Relaxed structures from a DFT study of these cases:
- a 2-atom Pt cluster on Ag(111)
- a single Pt adatom on Ag(111)
- a 3-atom Pt cluster on Ag(111)
- a 4-atom Pt cluster on Ag(111)
- a 5-atom Pt cluster on Ag(111)
- a 6-atom Pt cluster on Ag(111)

They can include metastable forms and reference structures, such as a clean host or a free molecule. Learned potentials proposed many of the starting structures, and made any amorphous part.

A slab (Ag64Pt6, net moment 1.5 μB), relaxed in r2SCAN+rVV10 with the first 32 atoms held:
70
Lattice="11.5315 0 0 5.7657 9.9866 0 0 0 25.6" pbc="T T F"
Ag 1.441 0.832 2
Ag 4.324 0.832 2
Ag 7.207 0.832 2
Ag 10.09 0.832 2
Ag 2.883 3.329 2
Ag 5.766 3.329 2
Ag 8.649 3.329 2
Ag 11.532 3.329 2
Ag 4.324 5.826 2
Ag 7.207 5.826 2
Ag 10.09 5.826 2
Ag 12.973 5.826 2
Ag 5.766 8.322 2
Ag 8.649 8.322 2
Ag 11.532 8.322 2
Ag 14.414 8.322 2
Ag 2.883 1.664 4.354
Ag 5.766 1.664 4.354
Ag 8.649 1.664 4.354
Ag 11.532 1.664 4.354
Ag 4.324 4.161 4.354
Ag 7.207 4.161 4.354
Ag 10.09 4.161 4.354
Ag 12.973 4.161 4.354
Ag 5.766 6.658 4.354
Ag 8.649 6.658 4.354
Ag 11.532 6.658 4.354
Ag 14.414 6.658 4.354
Ag 7.207 9.154 4.354
Ag 10.09 9.154 4.354
Ag 12.973 9.154 4.354
Ag 15.856 9.154 4.354
Ag 7.172 2.489 6.617
Ag 10.115 2.525 6.615
Ag 11.474 9.95 6.647
Ag 5.84 9.973 6.617
Ag 14.414 9.964 6.612
Ag 1.446 2.498 6.712
Ag 4.314 2.481 6.708
Ag 5.758 5.011 6.681
Ag 8.646 5.016 6.689
Ag 11.525 5.001 6.74
Ag 14.416 5.001 6.719
Ag 10.095 7.447 6.747
Ag 7.211 7.501 6.696
Ag 12.991 7.506 6.744
Ag 15.856 7.517 6.748
Ag 2.904 0.014 6.758
Ag 10.159 0.774 8.742
Ag 7.17 0.703 8.809
Ag 8.602 3.234 8.824
Ag 5.706 3.398 8.98
Ag 7.181 5.923 9.034
Ag 1.52 0.828 9.139
Ag 2.908 3.337 9.064
Ag 11.631 3.356 9.075
Ag 4.322 5.878 9.075
Ag 12.987 5.854 9.067
Ag 8.681 8.326 9.063
Ag 11.506 8.278 9.085
Ag 5.797 8.374 9.1
Ag 4.386 0.858 9.257
Ag 10.062 5.745 9.286
Ag 14.438 8.378 9.279
Pt 8.772 0.787 10.996
Pt 11.262 1.447 11.094
Pt 6.331 1.788 11.113
Pt 9.864 3.59 11.129
Pt 7.315 4.209 11.064
Pt 8.205 2.505 12.802

A slab (Ag64Pt6, net moment 1.1 μB), relaxed in RPBE with the first 32 atoms held:
70
Lattice="11.9102 0 0 5.9551 10.3145 0 0 0 26.4407" pbc="T T F"
Ag 1.488 0.859 2.066
Ag 4.466 0.859 2.066
Ag 7.444 0.859 2.066
Ag 10.421 0.859 2.066
Ag 2.978 3.438 2.066
Ag 5.955 3.438 2.066
Ag 8.933 3.438 2.066
Ag 11.911 3.438 2.066
Ag 4.466 6.017 2.066
Ag 7.444 6.017 2.066
Ag 10.421 6.017 2.066
Ag 13.399 6.017 2.066
Ag 5.955 8.595 2.066
Ag 8.933 8.595 2.066
Ag 11.911 8.595 2.066
Ag 14.887 8.595 2.066
Ag 2.978 1.719 4.497
Ag 5.955 1.719 4.497
Ag 8.933 1.719 4.497
Ag 11.911 1.719 4.497
Ag 4.466 4.298 4.497
Ag 7.444 4.298 4.497
Ag 10.421 4.298 4.497
Ag 13.399 4.298 4.497
Ag 5.955 6.877 4.497
Ag 8.933 6.877 4.497
Ag 11.911 6.877 4.497
Ag 14.887 6.877 4.497
Ag 7.444 9.455 4.497
Ag 10.421 9.455 4.497
Ag 13.399 9.455 4.497
Ag 16.377 9.455 4.497
Ag 0.017 0.007 6.904
Ag 5.939 0.007 6.904
Ag 8.933 0.005 6.89
Ag 1.491 2.56 6.904
Ag 4.465 2.56 6.904
Ag 7.422 2.566 6.856
Ag 10.443 2.566 6.856
Ag 2.978 5.146 6.893
Ag 5.959 5.155 6.89
Ag 8.933 5.182 6.856
Ag 11.906 5.155 6.89
Ag 4.476 7.742 6.894
Ag 7.459 7.746 6.904
Ag 10.407 7.746 6.904
Ag 13.389 7.742 6.894
Ag 2.978 0 7.033
Ag 8.933 3.438 9.086
Ag 7.444 0.756 9.284
Ag 10.422 0.756 9.284
Ag 2.978 3.426 9.307
Ag 5.866 3.489 9.283
Ag 12 3.49 9.283
Ag 4.435 6.035 9.303
Ag 13.431 6.035 9.302
Ag 7.355 6.068 9.283
Ag 10.511 6.069 9.283
Ag 5.966 8.601 9.307
Ag 11.9 8.601 9.307
Ag 14.888 8.559 9.303
Ag 1.46 0.875 9.496
Ag 4.494 0.875 9.498
Ag 8.933 8.563 9.496
Pt 8.934 1.837 11.418
Pt 7.546 4.24 11.417
Pt 10.32 4.239 11.418
Pt 6.338 1.941 11.542
Pt 11.53 1.94 11.541
Pt 8.933 6.436 11.54

A slab (Ag64Pt6), relaxed in PBEsol with the first 32 atoms held:
70
Lattice="11.467 0 0 5.7335 9.9307 0 0 0 25.4569" pbc="T T F"
Ag 1.433 0.827 1.989
Ag 4.3 0.827 1.989
Ag 7.167 0.827 1.989
Ag 10.034 0.827 1.989
Ag 2.867 3.31 1.989
Ag 5.734 3.31 1.989
Ag 8.601 3.31 1.989
Ag 11.467 3.31 1.989
Ag 4.3 5.793 1.989
Ag 7.167 5.793 1.989
Ag 10.034 5.793 1.989
Ag 12.901 5.793 1.989
Ag 5.734 8.275 1.989
Ag 8.601 8.275 1.989
Ag 11.467 8.275 1.989
Ag 14.333 8.275 1.989
Ag 2.867 1.655 4.33
Ag 5.734 1.655 4.33
Ag 8.601 1.655 4.33
Ag 11.467 1.655 4.33
Ag 4.3 4.138 4.33
Ag 7.167 4.138 4.33
Ag 10.034 4.138 4.33
Ag 12.901 4.138 4.33
Ag 5.734 6.621 4.33
Ag 8.601 6.621 4.33
Ag 11.467 6.621 4.33
Ag 14.333 6.621 4.33
Ag 7.167 9.103 4.33
Ag 10.034 9.103 4.33
Ag 12.9 9.103 4.33
Ag 15.767 9.103 4.33
Ag 7.145 2.47 6.607
Ag 10.056 2.47 6.607
Ag 5.731 4.967 6.632
Ag 8.6 4.991 6.607
Ag 11.47 4.967 6.632
Ag 14.334 9.927 6.632
Ag 0.021 0.002 6.651
Ag 5.713 0.002 6.651
Ag 1.442 2.463 6.651
Ag 4.291 2.463 6.651
Ag 2.867 4.956 6.656
Ag 4.309 7.453 6.657
Ag 7.179 7.465 6.651
Ag 10.022 7.465 6.651
Ag 12.892 7.453 6.657
Ag 2.867 0 6.76
Ag 8.601 3.31 8.768
Ag 7.164 0.731 8.925
Ag 10.037 0.731 8.925
Ag 5.649 3.356 8.925
Ag 11.552 3.356 8.925
Ag 7.085 5.843 8.925
Ag 10.116 5.843 8.925
Ag 2.867 3.296 8.989
Ag 4.275 5.808 8.98
Ag 12.926 5.808 8.98
Ag 14.334 8.246 8.98
Ag 5.745 8.282 8.989
Ag 11.455 8.282 8.989
Ag 1.423 0.834 9.132
Ag 4.311 0.834 9.132
Ag 8.6 8.263 9.132
Pt 8.6 1.736 11.03
Pt 7.237 4.097 11.03
Pt 9.963 4.097 11.03
Pt 6.05 1.837 11.118
Pt 11.151 1.837 11.118
Pt 8.601 6.255 11.118

A slab (Ag64Pt6, net moment 1 μB), relaxed in RPBE with the first 32 atoms held:
70
Lattice="11.9102 0 0 5.9551 10.3145 0 0 0 26.4407" pbc="T T F"
Ag 1.488 0.859 2.066
Ag 4.466 0.859 2.066
Ag 7.444 0.859 2.066
Ag 10.421 0.859 2.066
Ag 2.978 3.438 2.066
Ag 5.955 3.438 2.066
Ag 8.933 3.438 2.066
Ag 11.911 3.438 2.066
Ag 4.466 6.017 2.066
Ag 7.444 6.017 2.066
Ag 10.421 6.017 2.066
Ag 13.399 6.017 2.066
Ag 5.955 8.595 2.066
Ag 8.933 8.595 2.066
Ag 11.911 8.595 2.066
Ag 14.887 8.595 2.066
Ag 2.978 1.719 4.497
Ag 5.955 1.719 4.497
Ag 8.933 1.719 4.497
Ag 11.911 1.719 4.497
Ag 4.466 4.298 4.497
Ag 7.444 4.298 4.497
Ag 10.421 4.298 4.497
Ag 13.399 4.298 4.497
Ag 5.955 6.877 4.497
Ag 8.933 6.877 4.497
Ag 11.911 6.877 4.497
Ag 14.887 6.877 4.497
Ag 7.444 9.455 4.497
Ag 10.421 9.455 4.497
Ag 13.399 9.455 4.497
Ag 16.377 9.455 4.497
Ag 10.391 7.727 6.83
Ag 13.44 7.726 6.85
Ag 2.967 0.014 6.904
Ag 5.933 0.029 6.857
Ag 8.917 0.002 6.943
Ag 7.433 2.535 6.893
Ag 4.447 2.583 6.909
Ag 10.45 2.599 6.923
Ag 13.378 2.608 6.933
Ag 8.901 5.122 6.854
Ag 3.011 5.168 6.892
Ag 5.994 5.163 6.94
Ag 11.95 5.155 6.895
Ag 4.48 7.753 6.911
Ag 5.96 10.309 6.913
Ag 7.46 7.708 6.953
Ag 11.921 8.572 9.045
Ag 10.382 5.958 9.091
Ag 8.837 3.287 9.24
Ag 1.454 0.938 9.319
Ag 10.435 0.859 9.318
Ag 5.946 3.439 9.314
Ag 2.966 3.469 9.321
Ag 4.56 6.024 9.323
Ag 13.55 6.036 9.331
Ag 5.99 8.599 9.327
Ag 8.885 8.726 9.333
Ag 4.432 0.929 9.394
Ag 14.972 8.59 9.407
Ag 7.38 0.751 9.468
Ag 11.879 3.517 9.647
Ag 7.521 6.02 9.653
Pt 13.166 8.044 11.425
Pt 10.794 9.397 11.401
Pt 9.565 4.509 11.496
Pt 11.833 5.77 11.469
Pt 9.482 7.103 11.476
Pt 11.362 7.671 13.296

A slab (Ag64Pt6), relaxed in PBEsol with the first 32 atoms held:
70
Lattice="11.467 0 0 5.7335 9.9307 0 0 0 25.4569" pbc="T T F"
Ag 1.433 0.827 1.989
Ag 4.3 0.827 1.989
Ag 7.167 0.827 1.989
Ag 10.034 0.827 1.989
Ag 2.867 3.31 1.989
Ag 5.734 3.31 1.989
Ag 8.601 3.31 1.989
Ag 11.467 3.31 1.989
Ag 4.3 5.793 1.989
Ag 7.167 5.793 1.989
Ag 10.034 5.793 1.989
Ag 12.901 5.793 1.989
Ag 5.734 8.275 1.989
Ag 8.601 8.275 1.989
Ag 11.467 8.275 1.989
Ag 14.333 8.275 1.989
Ag 2.867 1.655 4.33
Ag 5.734 1.655 4.33
Ag 8.601 1.655 4.33
Ag 11.467 1.655 4.33
Ag 4.3 4.138 4.33
Ag 7.167 4.138 4.33
Ag 10.034 4.138 4.33
Ag 12.901 4.138 4.33
Ag 5.734 6.621 4.33
Ag 8.601 6.621 4.33
Ag 11.467 6.621 4.33
Ag 14.333 6.621 4.33
Ag 7.167 9.103 4.33
Ag 10.034 9.103 4.33
Ag 12.9 9.103 4.33
Ag 15.767 9.103 4.33
Ag 2.853 0.02 6.64
Ag 5.711 0.029 6.612
Ag 7.143 2.436 6.629
Ag 8.57 4.927 6.616
Ag 2.906 4.971 6.638
Ag 11.508 4.96 6.645
Ag 9.999 7.438 6.571
Ag 12.948 7.439 6.592
Ag 8.585 0.01 6.691
Ag 4.28 2.499 6.651
Ag 10.067 2.493 6.665
Ag 12.883 2.506 6.689
Ag 5.769 4.966 6.692
Ag 7.177 7.416 6.693
Ag 4.324 7.458 6.658
Ag 5.738 9.922 6.673
Ag 11.474 8.228 8.704
Ag 10.012 5.754 8.775
Ag 8.498 3.13 8.875
Ag 10.054 0.82 8.99
Ag 1.41 0.892 8.993
Ag 4.265 0.918 9.003
Ag 2.847 3.346 8.996
Ag 5.725 3.302 8.982
Ag 4.388 5.795 8.992
Ag 13.05 5.815 8.961
Ag 5.79 8.265 9.005
Ag 14.448 8.277 9.026
Ag 8.567 8.394 8.954
Ag 7.097 0.696 9.141
Ag 11.429 3.366 9.247
Ag 7.238 5.766 9.245
Pt 9.21 4.322 11.047
Pt 12.725 7.779 10.998
Pt 10.387 9.097 10.964
Pt 11.446 5.522 11.072
Pt 9.062 6.857 11.079
Pt 10.936 7.391 12.813
